Relaxed point defects in Bi2O2S (Pnnm)

Each is one defect in a periodic cell, named by the atoms that it adds and removes. Nearby atoms may have rearranged, and its site needn't be the most stable one. Unless it was free, the lattice is the bulk crystal's, which may come from another functional.

Pb in place of one Bi atom (Bi31O32PbS16, charge -1), loosely relaxed in r2SCAN:
80
Lattice="-7.8404 0 7.6979 -7.8404 0 -7.6979 0 -11.9647 0" pbc="T T T"
Bi -9.373 -10.239 -5.789
O -8.124 -2.978 -5.785
Bi -6.281 -1.741 -5.758
O -7.541 -9.028 -5.718
S -5.8 -5.932 -5.685
O -5.578 -8.955 -3.852
Bi -7.437 -7.731 -3.853
Bi -8.268 -4.259 -3.857
Bi -4.341 -4.279 -3.862
O -10.083 -2.99 -3.851
O -9.514 -8.957 -3.849
Bi -11.362 -7.707 -3.824
O -6.17 -3.003 -3.842
S -7.847 -0.02 -3.838
S -3.928 -0.033 -3.836
Bi -13.351 -10.216 -1.9
Bi -9.383 -10.238 -1.933
Bi -5.461 -10.243 -1.942
O -11.467 -8.99 -1.927
O -7.546 -8.987 -1.927
O -3.632 -8.985 -1.931
S -9.78 -5.977 -1.936
S -5.877 -5.981 -1.908
S -1.995 -5.931 -1.94
O -12.047 -2.976 -1.931
O -8.133 -2.981 -1.925
O -4.22 -2.953 -1.909
Bi -10.207 -1.726 -1.918
Bi -6.29 -1.732 -1.92
Bi -2.381 -1.723 -1.931
S -3.928 -11.956 -0.001
S -15.635 -11.912 -0.005
S -7.843 -11.94 -0.001
O -13.374 -8.993 -0.004
O -9.517 -8.963 -0.003
O -5.584 -8.961 -0.002
O -1.715 -9.004 -0.003
Bi -11.391 -7.739 0.008
Bi -7.425 -7.705 0.008
Bi -3.515 -7.728 0.006
Pb -15.314 -7.582 0.006
Bi -12.159 -4.26 -0.01
Bi -8.245 -4.252 -0.01
Bi -4.327 -4.251 -0.009
Bi -0.43 -4.252 -0.008
O -14.001 -3.009 0.002
O -10.092 -3.005 0.002
O -6.184 -3.007 0.002
O -2.245 -2.999 0.001
S -11.753 -0.03 -0.005
Bi -13.352 -10.218 1.884
Bi -9.385 -10.237 1.918
Bi -5.463 -10.241 1.926
O -11.468 -8.989 1.932
O -7.547 -8.985 1.931
O -3.632 -8.984 1.934
S -9.787 -5.971 1.934
S -5.883 -5.974 1.906
S -2.001 -5.922 1.937
O -12.049 -2.976 1.924
O -8.133 -2.981 1.918
O -4.22 -2.952 1.904
Bi -10.209 -1.726 1.935
Bi -6.289 -1.732 1.937
Bi -2.382 -1.719 1.947
O -9.513 -8.957 3.844
O -5.578 -8.956 3.846
Bi -11.357 -7.708 3.845
Bi -8.266 -4.258 3.84
Bi -4.342 -4.278 3.843
O -6.171 -3.002 3.845
S -7.847 -0.02 3.836
S -3.93 -0.034 3.832
Bi -7.434 -7.731 3.872
O -10.082 -2.991 3.853
O -7.541 -9.029 5.725
S -5.792 -5.944 5.685
Bi -9.373 -10.241 5.773
O -8.125 -2.976 5.778
Bi -6.282 -1.743 5.777

Pb in place of one Bi atom (Bi31O32PbS16, charge +1), loosely relaxed in r2SCAN:
80
Lattice="-7.8404 0 7.6979 -7.8404 0 -7.6979 0 -11.9647 0" pbc="T T T"
S -6.152 -6.07 -5.904
Bi -9.301 -10.22 -5.798
O -7.473 -9.01 -5.796
O -8.154 -2.972 -5.774
Bi -6.298 -1.738 -5.768
O -9.474 -8.952 -3.882
Bi -11.295 -7.714 -3.863
O -10.129 -2.992 -3.853
S -7.918 -0.006 -3.889
O -5.551 -8.946 -3.836
Bi -7.378 -7.719 -3.812
Bi -8.245 -4.231 -3.838
Bi -4.26 -4.211 -3.778
O -6.195 -2.999 -3.848
S -3.953 -0.023 -3.847
Bi -13.243 -10.259 -1.959
Bi -9.346 -10.25 -1.941
Bi -5.409 -10.23 -1.908
O -11.431 -8.994 -1.945
O -7.532 -9.001 -1.915
O -3.581 -8.979 -1.884
S -9.914 -5.93 -1.936
S -6.001 -5.936 -1.95
S -2.176 -5.809 -1.941
O -12.072 -2.984 -1.922
O -8.157 -2.969 -1.931
O -4.232 -2.945 -1.936
Bi -10.228 -1.709 -1.91
Bi -6.31 -1.715 -1.919
Bi -2.339 -1.679 -1.912
S -3.952 -11.959 -0.002
O -13.328 -9.044 -0.004
O -9.497 -8.969 -0.002
O -5.569 -8.926 -0.006
O -1.51 -8.739 -0.008
Pb -15.099 -7.737 0.009
Bi -11.303 -7.731 0.006
Bi -7.404 -7.709 0.006
Bi -3.465 -7.642 0.01
Bi -12.114 -4.216 -0.005
Bi -8.234 -4.236 -0.013
Bi -4.29 -4.215 -0.014
Bi -0.417 -4.227 -0.014
O -14.033 -3.015 0.002
O -10.123 -3.008 0.001
O -6.193 -2.971 0
O -2.296 -2.963 0
S -11.793 -0.057 0
S -7.893 -0.018 -0.001
S -0.066 -0.047 -0.006
Bi -13.236 -10.268 1.942
Bi -9.34 -10.254 1.927
Bi -5.407 -10.229 1.893
O -11.427 -8.998 1.948
O -7.53 -9.002 1.917
O -3.579 -8.977 1.882
S -5.981 -5.958 1.947
S -9.905 -5.93 1.934
S -2.147 -5.845 1.937
O -12.074 -2.985 1.917
O -8.156 -2.975 1.925
O -4.228 -2.951 1.931
Bi -10.231 -1.709 1.929
Bi -6.317 -1.718 1.942
Bi -2.341 -1.686 1.928
O -5.553 -8.947 3.828
Bi -7.377 -7.719 3.814
Bi -8.257 -4.236 3.824
Bi -4.263 -4.205 3.77
S -3.948 -0.017 3.832
O -9.47 -8.949 3.874
Bi -11.3 -7.723 3.87
O -10.13 -2.994 3.856
O -6.191 -3.003 3.855
S -7.914 -0.019 3.876
Bi -9.299 -10.207 5.793
O -7.465 -9.005 5.795
O -8.154 -2.968 5.768
Bi -6.297 -1.736 5.784
S -6.192 -6.057 5.934

Pb in place of one Bi atom (Bi31O32PbS16, atomic moments summing to 0.7 μB), loosely relaxed in r2SCAN:
80
Lattice="-7.8404 0 7.6979 -7.8404 0 -7.6979 0 -11.9647 0" pbc="T T T"
Bi -9.369 -10.236 -5.793
O -8.122 -2.976 -5.783
Bi -6.279 -1.73 -5.754
O -7.533 -9.009 -5.746
O -9.507 -8.958 -3.856
O -5.581 -8.963 -3.851
O -10.088 -3.001 -3.854
Bi -11.364 -7.723 -3.834
Bi -7.435 -7.731 -3.841
Bi -8.259 -4.252 -3.842
Bi -4.313 -4.249 -3.846
O -6.163 -3.011 -3.845
S -7.851 -0.026 -3.846
S -3.929 -0.044 -3.839
S -13.651 -6.014 -1.955
Bi -5.465 -10.25 -1.938
Bi -13.35 -10.224 -1.908
Bi -9.386 -10.237 -1.934
O -11.468 -8.991 -1.93
O -7.547 -8.989 -1.927
O -3.628 -8.995 -1.925
S -9.795 -5.952 -1.942
S -5.866 -6 -1.922
S -1.983 -5.956 -1.92
O -12.043 -2.977 -1.933
O -8.128 -2.982 -1.929
O -4.206 -2.971 -1.925
Bi -10.207 -1.71 -1.917
Bi -6.292 -1.724 -1.924
Bi -2.373 -1.709 -1.931
S -7.84 -11.956 -0.002
S -3.917 -11.962 -0.001
S -15.629 -11.916 -0.004
O -13.384 -8.99 -0.004
O -9.509 -8.967 -0.005
O -5.588 -8.967 -0.004
O -1.673 -8.962 -0.003
Bi -11.384 -7.743 0.008
Bi -7.423 -7.713 0.007
Bi -3.523 -7.72 0.006
Pb -15.284 -7.599 0.003
Bi -8.248 -4.253 -0.01
Bi -12.128 -4.235 -0.009
Bi -4.32 -4.247 -0.01
Bi -0.416 -4.216 -0.01
O -13.999 -3.011 0.003
O -10.086 -2.998 0.002
O -6.171 -3.007 0
O -2.249 -2.994 0.002
S -11.745 -0.04 -0.002
Bi -13.347 -10.229 1.891
Bi -9.385 -10.24 1.914
Bi -5.466 -10.247 1.919
O -11.469 -8.992 1.931
O -7.548 -8.99 1.929
O -3.626 -8.994 1.926
S -5.866 -5.999 1.922
S -1.98 -5.954 1.921
S -9.799 -5.949 1.937
O -12.044 -2.977 1.926
O -8.127 -2.983 1.923
O -4.205 -2.969 1.92
Bi -10.208 -1.709 1.933
Bi -6.292 -1.726 1.938
Bi -2.373 -1.705 1.946
S -13.648 -6.011 1.959
O -9.505 -8.962 3.847
O -5.583 -8.963 3.844
Bi -11.364 -7.726 3.849
Bi -8.258 -4.253 3.825
Bi -4.311 -4.244 3.826
O -6.164 -3.01 3.848
S -7.845 -0.023 3.839
S -3.931 -0.045 3.834
Bi -7.437 -7.729 3.855
O -10.087 -3.002 3.857
O -7.534 -9.009 5.746
Bi -9.367 -10.238 5.78
O -8.122 -2.973 5.775
Bi -6.278 -1.733 5.774

Zr in place of one Bi atom (Bi31O32S16Zr, charge +2, atomic moments summing to 0.6 μB), loosely relaxed in HSE06:
80
Lattice="-7.8404 0 7.6979 -7.8404 0 -7.6979 0 -11.9647 0" pbc="T T T"
O -7.476 -9.034 -5.804
O -8.193 -2.989 -5.761
Bi -6.362 -1.771 -5.784
Bi -9.289 -10.275 -5.733
S -11.699 -11.886 -3.854
S -7.864 -11.926 -3.872
O -9.409 -8.925 -3.868
Bi -11.239 -7.721 -3.864
O -6.219 -3.005 -3.86
O -5.515 -8.953 -3.849
Bi -7.351 -7.777 -3.821
Bi -8.304 -4.234 -3.821
Bi -4.29 -4.192 -3.777
O -10.157 -3.004 -3.847
Bi -13.122 -10.327 -2.018
O -4.263 -2.958 -1.952
Bi -9.277 -10.239 -1.91
Bi -5.352 -10.225 -1.9
O -11.388 -9.01 -1.937
O -7.486 -8.958 -1.947
O -3.534 -8.99 -1.908
S -9.914 -5.942 -1.913
S -6 -5.924 -1.948
S -2.191 -5.822 -1.939
O -12.09 -2.959 -1.914
O -8.182 -2.964 -1.936
Bi -10.269 -1.701 -1.918
Bi -6.345 -1.729 -1.92
Bi -2.364 -1.732 -1.86
S -14.11 -6.123 -1.411
S -3.947 -11.956 -0.009
S -7.855 -11.938 -0.003
O -13.378 -9.116 -0.002
O -9.423 -8.939 -0.002
O -5.53 -8.923 -0.004
O -1.466 -8.823 -0.002
Zr -15.107 -8.149 0.001
Bi -11.25 -7.748 0.007
Bi -7.319 -7.667 0.005
Bi -3.366 -7.7 0.009
Bi -4.371 -4.252 -0.011
Bi -0.459 -4.333 -0.011
Bi -12.119 -4.176 -0.005
Bi -8.275 -4.233 -0.008
O -14.061 -3.026 0.005
O -10.125 -2.976 0.002
O -6.224 -2.966 0.002
O -2.355 -2.98 0
S -0.151 -0.115 -0.007
S -11.752 -0.041 0.002
S -14.1 -6.132 1.405
Bi -9.274 -10.237 1.902
Bi -5.355 -10.225 1.885
O -11.386 -9.011 1.941
O -7.483 -8.956 1.948
O -3.536 -8.99 1.909
S -9.916 -5.939 1.907
S -5.997 -5.926 1.948
S -2.191 -5.83 1.943
O -12.091 -2.956 1.911
O -8.179 -2.965 1.931
O -4.26 -2.96 1.946
Bi -10.269 -1.698 1.93
Bi -6.343 -1.731 1.946
Bi -2.359 -1.739 1.877
Bi -13.122 -10.326 2
S -11.704 -11.893 3.849
O -5.518 -8.958 3.841
Bi -7.35 -7.778 3.83
Bi -8.304 -4.235 3.806
Bi -4.295 -4.198 3.763
O -10.156 -3.005 3.849
S -7.856 -11.925 3.865
O -9.408 -8.923 3.861
Bi -11.243 -7.722 3.877
O -6.218 -3.007 3.863
Bi -9.289 -10.271 5.728
O -7.475 -9.026 5.805
O -8.19 -2.991 5.758
Bi -6.364 -1.769 5.807

Zr in place of one Bi atom (Bi31O32S16Zr, charge +1), relaxed in HSE06:
80
Lattice="-7.8404 0 7.6979 -7.8404 0 -7.6979 0 -11.9647 0" pbc="T T T"
S -6.241 -6.103 -6.017
Bi -9.252 -10.211 -5.752
O -7.45 -8.97 -5.831
O -8.207 -2.988 -5.769
Bi -6.367 -1.767 -5.785
S -7.852 -11.906 -3.891
O -9.418 -8.943 -3.871
Bi -11.224 -7.72 -3.851
Bi -7.282 -7.69 -3.855
O -6.242 -3.005 -3.852
S -11.73 -11.899 -3.83
O -5.494 -8.937 -3.839
Bi -8.315 -4.234 -3.845
Bi -4.344 -4.214 -3.784
O -10.175 -2.998 -3.844
Bi -13.132 -10.304 -2.013
S -5.984 -5.917 -1.974
Bi -9.257 -10.245 -1.945
Bi -5.35 -10.211 -1.905
O -11.383 -9.008 -1.934
O -7.465 -8.994 -1.908
O -3.52 -8.98 -1.892
S -9.909 -5.948 -1.903
S -2.178 -5.816 -1.943
O -12.125 -3 -1.904
O -8.2 -2.971 -1.925
O -4.274 -2.96 -1.941
Bi -10.298 -1.751 -1.9
Bi -6.365 -1.737 -1.904
Bi -2.385 -1.73 -1.871
O -13.37 -9.037 0
O -9.429 -8.953 -0.002
O -5.505 -8.917 -0.005
O -1.423 -8.736 0.001
Zr -15.048 -8.008 0.002
Bi -11.231 -7.734 0.007
Bi -7.352 -7.732 0.001
Bi -3.361 -7.674 0.007
Bi -12.215 -4.263 -0.006
Bi -8.305 -4.254 -0.007
Bi -0.445 -4.337 -0.009
Bi -4.355 -4.236 -0.008
O -14.093 -3.049 0.004
O -10.165 -3.031 0.003
O -6.228 -2.982 0.001
O -2.35 -2.991 0.001
S -11.831 -0.062 0.001
S -0.143 -0.13 -0.009
S -7.888 -0.033 -0.002
S -3.966 -0.023 -0.006
Bi -9.255 -10.242 1.931
Bi -5.352 -10.208 1.888
O -11.38 -9.011 1.936
O -7.463 -8.991 1.907
O -3.523 -8.979 1.892
S -9.91 -5.943 1.903
S -2.185 -5.816 1.947
O -12.127 -2.994 1.904
O -8.198 -2.969 1.922
O -4.272 -2.96 1.936
Bi -10.3 -1.748 1.913
Bi -6.362 -1.739 1.927
Bi -2.38 -1.735 1.89
Bi -13.131 -10.305 1.994
S -5.987 -5.915 1.976
S -11.733 -11.907 3.826
O -5.498 -8.938 3.831
Bi -8.315 -4.233 3.827
Bi -4.349 -4.219 3.77
O -10.174 -3.001 3.846
S -7.837 -11.901 3.886
O -9.415 -8.943 3.863
Bi -11.225 -7.722 3.861
Bi -7.285 -7.688 3.856
O -6.24 -3.004 3.855
Bi -9.249 -10.209 5.743
O -7.45 -8.957 5.831
O -8.205 -2.99 5.766
Bi -6.37 -1.767 5.807
S -6.237 -6.098 6.019

Zr in place of one Bi atom (Bi31O32S16Zr, atomic moments summing to 0.7 μB), relaxed in HSE06:
80
Lattice="-7.8404 0 7.6979 -7.8404 0 -7.6979 0 -11.9647 0" pbc="T T T"
S -6.246 -6.098 -6.017
Bi -9.299 -10.199 -5.76
O -7.482 -8.969 -5.833
O -8.188 -2.98 -5.763
Bi -6.326 -1.762 -5.78
S -7.88 -11.918 -3.893
O -9.447 -8.935 -3.871
Bi -11.263 -7.711 -3.852
Bi -7.314 -7.672 -3.864
O -6.221 -2.996 -3.851
S -11.769 -11.922 -3.828
O -5.522 -8.93 -3.847
Bi -8.273 -4.227 -3.836
Bi -4.305 -4.206 -3.773
O -10.152 -2.991 -3.845
Bi -13.16 -10.303 -2.012
S -5.983 -5.918 -1.98
Bi -9.29 -10.236 -1.944
Bi -5.386 -10.201 -1.901
O -11.404 -9.011 -1.935
O -7.485 -8.988 -1.914
O -3.548 -8.967 -1.9
S -9.92 -5.935 -1.894
S -2.176 -5.806 -1.945
O -12.104 -2.987 -1.901
O -8.181 -2.957 -1.922
O -4.251 -2.95 -1.935
Bi -10.265 -1.73 -1.901
Bi -6.325 -1.723 -1.902
Bi -2.339 -1.714 -1.864
S -3.961 -11.963 -0.011
O -13.4 -9.034 -0.005
O -9.444 -8.932 -0.004
O -5.53 -8.91 -0.004
O -1.458 -8.731 0
Zr -15.086 -8.013 -0.004
Bi -11.262 -7.72 0
Bi -7.381 -7.717 -0.005
Bi -3.402 -7.658 0.003
Bi -0.403 -4.33 -0.006
Bi -12.171 -4.247 0
Bi -8.265 -4.237 -0.001
Bi -4.319 -4.22 -0.003
O -14.075 -3.041 0.004
O -10.146 -3.019 0.004
O -6.209 -2.969 0.002
O -2.325 -2.977 0.003
S -0.143 -0.117 -0.009
S -11.825 -0.048 -0.003
S -7.876 -0.009 -0.006
Bi -9.288 -10.234 1.923
Bi -5.39 -10.198 1.884
O -11.405 -9.011 1.928
O -7.485 -8.983 1.904
O -3.551 -8.966 1.89
S -9.92 -5.931 1.892
S -2.179 -5.817 1.947
O -12.107 -2.981 1.907
O -8.179 -2.954 1.926
O -4.249 -2.951 1.94
Bi -10.267 -1.729 1.923
Bi -6.324 -1.721 1.936
Bi -2.335 -1.72 1.896
Bi -13.16 -10.307 1.988
S -5.985 -5.915 1.982
S -11.77 -11.918 3.818
O -5.527 -8.93 3.836
Bi -8.278 -4.225 3.831
Bi -4.31 -4.207 3.771
O -10.155 -2.992 3.846
S -7.871 -11.918 3.879
O -9.444 -8.935 3.859
Bi -11.267 -7.717 3.852
Bi -7.319 -7.67 3.858
O -6.221 -2.995 3.856
Bi -9.298 -10.203 5.74
O -7.488 -8.958 5.827
O -8.185 -2.979 5.769
Bi -6.328 -1.757 5.809
S -6.25 -6.096 6.023

Zr in place of one Bi atom (Bi31O32S16Zr, charge -1), loosely relaxed in HSE06:
80
Lattice="-7.8404 0 7.6979 -7.8404 0 -7.6979 0 -11.9647 0" pbc="T T T"
O -7.545 -9.044 -5.825
Bi -6.375 -1.744 -5.839
Bi -9.377 -10.248 -5.669
O -8.191 -2.862 -5.633
O -9.499 -8.944 -3.867
O -5.539 -8.926 -3.852
Bi -8.262 -4.18 -3.876
S -7.863 -11.859 -3.823
S -11.716 -11.829 -3.829
Bi -11.31 -7.712 -3.821
Bi -7.299 -7.652 -3.835
Bi -4.294 -4.21 -3.826
O -10.151 -2.977 -3.833
O -6.194 -3.001 -3.844
Bi -13.165 -10.287 -1.992
S -5.969 -5.997 -2.005
S -2.241 -5.755 -1.997
O -4.259 -2.964 -1.964
Bi -10.244 -1.709 -1.955
Bi -9.3 -10.222 -1.91
Bi -5.419 -10.231 -1.888
O -11.432 -8.969 -1.934
O -3.596 -8.961 -1.905
O -7.516 -8.949 -1.905
S -9.887 -5.909 -1.886
O -12.056 -2.96 -1.934
O -8.168 -2.942 -1.933
Bi -6.284 -1.758 -1.928
Bi -2.281 -1.754 -1.849
S -11.748 -11.93 0.012
S -7.826 -11.878 0.002
S -4.001 -11.852 0.003
O -13.344 -9.031 0.002
O -9.482 -8.907 0.001
O -5.553 -8.9 -0.002
O -1.568 -8.872 0.01
Zr -15.215 -8.163 0.026
Bi -11.34 -7.702 0.013
Bi -7.413 -7.675 0.002
Bi -3.453 -7.73 0.013
Bi -0.359 -5.317 -0.032
Bi -12.166 -4.175 -0.019
Bi -8.315 -4.239 -0.004
Bi -4.241 -4.178 -0.012
O -10.127 -2.965 0
O -6.179 -2.956 -0.001
O -13.929 -2.904 0.001
O -2.46 -2.887 -0.004
S -0.167 -0.192 -0.002
S -13.859 -6.171 1.768
Bi -9.291 -10.216 1.908
Bi -5.423 -10.233 1.88
O -11.426 -8.97 1.941
O -3.603 -8.959 1.913
O -7.513 -8.937 1.913
S -9.889 -5.913 1.881
O -12.063 -2.957 1.927
O -8.162 -2.935 1.929
Bi -6.274 -1.757 1.93
Bi -2.281 -1.767 1.853
Bi -13.147 -10.303 1.971
S -5.971 -5.991 2.001
S -2.212 -5.773 1.988
O -4.257 -2.967 1.954
Bi -10.261 -1.699 1.951
S -11.714 -11.839 3.828
S -7.832 -11.83 3.833
Bi -11.32 -7.714 3.843
Bi -7.303 -7.639 3.842
Bi -4.314 -4.222 3.819
O -10.159 -2.976 3.831
O -6.193 -2.999 3.84
O -9.495 -8.932 3.868
O -5.545 -8.918 3.857
Bi -8.253 -4.169 3.855
O -8.195 -2.843 5.611
Bi -9.361 -10.227 5.672
O -7.543 -9.002 5.846
S -5.998 -6.087 5.871
Bi -6.382 -1.731 5.855

W in place of one Bi atom (Bi31O32S16W, charge +4, atomic moments summing to 0.7 μB), loosely relaxed in HSE06:
80
Lattice="-7.8404 0 7.6979 -7.8404 0 -7.6979 0 -11.9647 0" pbc="T T T"
O -7.393 -9.091 -5.936
O -8.231 -3.025 -5.763
Bi -6.4 -1.816 -5.821
Bi -9.224 -10.348 -5.595
S -11.544 -11.754 -3.899
S -7.785 -11.814 -3.902
O -9.357 -8.929 -3.872
Bi -11.194 -7.743 -3.874
O -6.256 -3.001 -3.866
O -5.481 -8.95 -3.815
Bi -8.334 -4.208 -3.814
O -10.185 -2.977 -3.82
Bi -7.272 -7.73 -3.718
Bi -4.283 -4.197 -3.744
Bi -13.051 -10.363 -2.072
S -6.029 -5.956 -2.01
S -2.339 -5.678 -1.97
Bi -9.266 -10.243 -1.88
Bi -5.304 -10.222 -1.867
O -11.368 -8.995 -1.931
O -7.466 -8.957 -1.903
S -9.958 -5.964 -1.887
O -12.102 -2.953 -1.869
O -8.208 -2.97 -1.913
O -4.309 -2.96 -1.933
Bi -6.336 -1.762 -1.885
Bi -10.27 -1.713 -1.886
O -3.485 -8.987 -1.835
Bi -2.388 -1.724 -1.824
S -14.321 -6.376 -1.298
O -13.431 -9.153 0.003
O -9.406 -8.917 0.007
O -5.495 -8.879 0.004
O -1.24 -8.424 -0.006
W -15.06 -8.266 0.01
Bi -11.189 -7.695 0.013
Bi -7.329 -7.677 0.013
Bi -3.373 -7.68 0.011
Bi -0.572 -4.393 -0.002
Bi -4.345 -4.257 0.003
Bi -12.105 -4.159 0.004
Bi -8.288 -4.249 0.002
O -14.1 -3.112 0.012
O -10.149 -3.011 0.009
O -6.253 -2.978 0.011
O -2.409 -3.016 0.007
S -0.296 -0.284 -0.002
S -4.06 -0.135 -0.002
S -11.785 -0.033 0.005
S -7.905 -0.001 0.002
S -14.311 -6.382 1.31
O -3.482 -8.985 1.846
Bi -9.263 -10.242 1.897
Bi -5.302 -10.221 1.87
O -11.365 -9.003 1.947
O -7.463 -8.956 1.921
S -9.964 -5.957 1.897
O -12.106 -2.952 1.88
O -8.207 -2.968 1.924
O -4.307 -2.957 1.944
Bi -6.337 -1.765 1.918
Bi -10.277 -1.709 1.914
Bi -2.38 -1.732 1.855
S -6.034 -5.952 2.031
S -2.336 -5.679 1.976
Bi -13.05 -10.369 2.072
Bi -7.27 -7.732 3.744
O -5.477 -8.949 3.819
Bi -8.333 -4.209 3.816
Bi -4.293 -4.197 3.754
O -10.185 -2.978 3.834
S -11.567 -11.776 3.899
S -7.772 -11.803 3.916
O -9.359 -8.929 3.883
Bi -11.2 -7.747 3.898
O -6.255 -3.001 3.879
Bi -9.212 -10.339 5.619
O -8.23 -3.026 5.773
O -7.382 -9.09 5.947
Bi -6.407 -1.813 5.859

W in place of one Bi atom (Bi31O32S16W, charge +3), relaxed in HSE06:
80
Lattice="-7.8404 0 7.6979 -7.8404 0 -7.6979 0 -11.9647 0" pbc="T T T"
S -6.427 -6.336 -6.178
O -7.423 -9.1 -6.03
O -8.227 -3.044 -5.773
Bi -6.393 -1.832 -5.812
Bi -9.234 -10.359 -5.576
S -7.784 -11.805 -3.922
S -11.558 -11.746 -3.888
O -9.39 -8.969 -3.871
Bi -11.185 -7.732 -3.867
O -6.261 -2.993 -3.857
O -5.473 -8.94 -3.825
Bi -7.234 -7.673 -3.763
Bi -8.346 -4.228 -3.823
O -10.186 -2.974 -3.814
Bi -4.301 -4.219 -3.745
S -6.01 -5.968 -2.061
Bi -13.064 -10.332 -2.03
S -2.344 -5.658 -2.011
Bi -9.266 -10.245 -1.892
Bi -5.306 -10.194 -1.872
O -11.36 -8.99 -1.915
O -7.458 -8.999 -1.863
S -9.954 -5.948 -1.901
O -12.123 -2.979 -1.852
O -8.215 -2.983 -1.903
O -4.311 -2.972 -1.924
Bi -6.341 -1.77 -1.868
Bi -10.28 -1.747 -1.875
O -3.471 -8.959 -1.795
Bi -2.382 -1.741 -1.812
O -13.374 -9.045 0.005
O -9.429 -8.924 0.006
O -5.491 -8.871 0.003
W -15.042 -8.118 0.015
O -1.184 -8.024 0.001
Bi -11.245 -7.713 0.011
Bi -7.38 -7.737 0.013
Bi -3.432 -7.619 0.009
Bi -0.479 -4.445 -0.006
Bi -8.314 -4.272 0.003
Bi -12.161 -4.231 0.002
Bi -4.314 -4.242 0.006
O -14.122 -3.136 0.012
O -10.165 -3.049 0.01
O -6.246 -2.996 0.012
O -2.393 -3.042 0.008
S -0.316 -0.319 -0.004
S -4.086 -0.167 -0.003
S -7.955 -0.076 0
S -11.841 -0.041 0.001
O -3.471 -8.955 1.808
Bi -9.261 -10.243 1.906
Bi -5.31 -10.188 1.88
O -11.358 -8.999 1.929
O -7.456 -8.997 1.878
S -9.964 -5.94 1.913
O -12.127 -2.975 1.864
O -8.214 -2.976 1.914
O -4.309 -2.968 1.936
Bi -6.34 -1.772 1.9
Bi -2.369 -1.756 1.851
Bi -10.289 -1.742 1.906
Bi -13.061 -10.341 2.029
S -2.348 -5.654 2.019
S -6.021 -5.959 2.078
O -5.473 -8.932 3.826
Bi -7.233 -7.662 3.797
Bi -8.345 -4.224 3.823
Bi -4.313 -4.22 3.756
O -10.187 -2.974 3.828
S -11.575 -11.77 3.887
S -7.758 -11.782 3.935
O -9.392 -8.97 3.878
Bi -11.189 -7.739 3.89
O -6.26 -2.99 3.87
Bi -9.212 -10.348 5.596
O -8.225 -3.044 5.783
Bi -6.401 -1.827 5.85
O -7.411 -9.081 6.035
S -6.411 -6.33 6.179

W in place of one Bi atom (Bi31O32S16W, charge +2, atomic moments summing to 0.9 μB), relaxed in HSE06:
80
Lattice="-7.8404 0 7.6979 -7.8404 0 -7.6979 0 -11.9647 0" pbc="T T T"
S -6.342 -6.305 -6.096
O -7.419 -9.092 -5.942
O -8.217 -3.032 -5.777
Bi -6.364 -1.833 -5.793
Bi -9.148 -10.358 -5.633
S -11.676 -11.861 -3.866
S -7.837 -11.855 -3.928
O -9.405 -8.999 -3.868
Bi -11.188 -7.753 -3.871
O -5.476 -8.963 -3.824
Bi -7.251 -7.707 -3.827
Bi -8.342 -4.236 -3.817
O -10.179 -2.972 -3.822
O -6.253 -3.001 -3.848
Bi -4.291 -4.249 -3.733
Bi -13.126 -10.304 -1.99
S -5.987 -5.982 -2.046
S -2.342 -5.65 -2.018
Bi -9.279 -10.252 -1.895
Bi -5.306 -10.202 -1.877
O -11.379 -8.996 -1.913
O -7.466 -9.027 -1.863
S -9.954 -5.928 -1.924
O -12.119 -2.988 -1.854
O -8.207 -2.983 -1.902
O -4.3 -2.969 -1.923
Bi -6.329 -1.771 -1.877
Bi -10.296 -1.735 -1.885
O -3.475 -8.954 -1.784
Bi -2.39 -1.73 -1.836
O -13.353 -8.967 0.004
O -9.446 -8.941 0.005
O -5.497 -8.871 0.002
W -15.022 -7.945 0.008
O -1.142 -7.876 0.004
Bi -7.389 -7.753 0.007
Bi -11.28 -7.733 0.01
Bi -3.47 -7.611 0.007
Bi -0.484 -4.392 -0.003
Bi -8.317 -4.264 0.003
Bi -12.15 -4.238 0.005
Bi -4.313 -4.242 0.006
O -14.107 -3.124 0.012
O -10.165 -3.044 0.011
O -6.235 -2.996 0.011
O -2.378 -3.026 0.01
S -0.249 -0.256 -0.001
S -4.091 -0.176 -0.002
S -7.942 -0.062 0.002
S -11.837 -0.047 0.003
O -3.475 -8.951 1.794
Bi -9.273 -10.252 1.902
Bi -5.304 -10.2 1.882
O -11.378 -9 1.926
O -7.464 -9.022 1.877
S -9.963 -5.918 1.939
O -12.123 -2.983 1.87
O -8.205 -2.979 1.915
O -4.3 -2.968 1.938
Bi -6.329 -1.774 1.911
Bi -10.304 -1.73 1.92
Bi -2.382 -1.74 1.881
Bi -13.123 -10.308 1.985
S -2.349 -5.646 2.034
S -6.004 -5.965 2.062
Bi -4.304 -4.253 3.744
O -5.477 -8.958 3.826
Bi -7.254 -7.703 3.846
Bi -8.343 -4.234 3.816
O -10.179 -2.972 3.838
S -11.684 -11.873 3.869
S -7.809 -11.832 3.934
O -9.405 -8.995 3.873
Bi -11.194 -7.757 3.891
O -6.252 -3 3.866
Bi -9.14 -10.353 5.639
O -8.214 -3.034 5.792
Bi -6.367 -1.831 5.831
O -7.412 -9.082 5.949
S -6.339 -6.299 6.113
